Relaxed crystal structures

LiBa2LuH4O2 (P4/mmm), relaxed in r2SCAN:
{"group": "P4/mmm", "cell": {"a": 4.312, "c": 7.973}, "sites": [["Lu", "1a", 0, 0, 0], ["Li", "1b", 0, 0, 0.5], ["Ba", "2h", 0.5, 0.5, 0.2481], ["O", "2f", 0, 0.5, 0], ["H", "2e", 0, 0.5, 0.5], ["H", "2g", 0, 0, 0.2649]]}

Ba2LuHfHO5 (P4/mmm), relaxed in r2SCAN:
{"group": "P4/mmm", "cell": {"a": 6.032, "c": 4.142}, "sites": [["Lu", "1a", 0, 0, 0], ["Hf", "1c", 0.5, 0.5, 0], ["Ba", "2e", 0, 0.5, 0.5], ["O", "4j", 0.2538, 0.2538, 0], ["O", "1d", 0.5, 0.5, 0.5], ["H", "1b", 0, 0, 0.5]]}

Ba2LuHfHO5 (P4/mmm), relaxed in HSEsol:
{"group": "P4/mmm", "cell": {"a": 5.974, "c": 4.11}, "sites": [["Lu", "1a", 0, 0, 0], ["Hf", "1c", 0.5, 0.5, 0], ["Ba", "2e", 0, 0.5, 0.5], ["O", "4j", 0.2534, 0.2534, 0], ["O", "1d", 0.5, 0.5, 0.5], ["H", "1b", 0, 0, 0.5]]}

BaLuHO2 (Imma), relaxed in HSEsol:
{"group": "Imma", "cell": {"a": 6.071, "b": 8.232, "c": 6.076}, "sites": [["Ba", "4e", 0, 0.25, 0.4819], ["Lu", "4a", 0, 0, 0], ["O", "8g", 0.25, 0.0387, 0.25], ["H", "4e", 0, 0.25, 0.929]]}

Ba2LuHfHO5 (Cmcm), relaxed in r2SCAN:
{"group": "Cmcm", "cell": {"a": 8.549, "b": 8.499, "c": 8.274}, "sites": [["Ba", "8g", 0.2484, 0.2489, 0.25], ["Lu", "4a", 0, 0, 0], ["Hf", "4b", 0, 0.5, 0], ["O", "4c", 0, 0.5264, 0.25], ["O", "8e", 0.254, 0, 0], ["O", "8f", 0, 0.254, 0.0264], ["H", "4c", 0, 0.9728, 0.25]]}

Ba2LuHfHO5 (Pma2), relaxed in r2SCAN:
{"group": "Pma2", "cell": {"a": 5.984, "b": 5.972, "c": 8.498}, "sites": [["Lu", "2c", 0.25, 0.262, 0], ["Hf", "2c", 0.25, 0.244, 0.5022], ["Ba", "2c", 0.25, 0.7415, 0.2636], ["Ba", "2c", 0.25, 0.7431, 0.7432], ["H", "2a", 0, 0, 0.018], ["O", "2b", 0, 0.5, 0.9827], ["O", "2a", 0, 0, 0.4876], ["O", "2b", 0, 0.5, 0.5125], ["O", "2c", 0.25, 0.2617, 0.2582], ["O", "2c", 0.25, 0.2051, 0.7441]]}

Ba2LuHfHO5 (Pmc21), relaxed in r2SCAN:
{"group": "Pmc2_1", "cell": {"a": 8.555, "b": 5.952, "c": 5.954}, "sites": [["Lu", "2a", 0, 0.2709, 0.25], ["Hf", "2b", 0.5, 0.2478, 0.2416], ["Ba", "4c", 0.2636, 0.7517, 0.2408], ["H", "2a", 0, 0.049, 0.9484], ["O", "2a", 0, 0.5702, 0.0639], ["O", "2b", 0.5, 0.9899, 0.0017], ["O", "2b", 0.5, 0.4928, 0.9847], ["O", "4c", 0.2566, 0.2363, 0.2404]]}
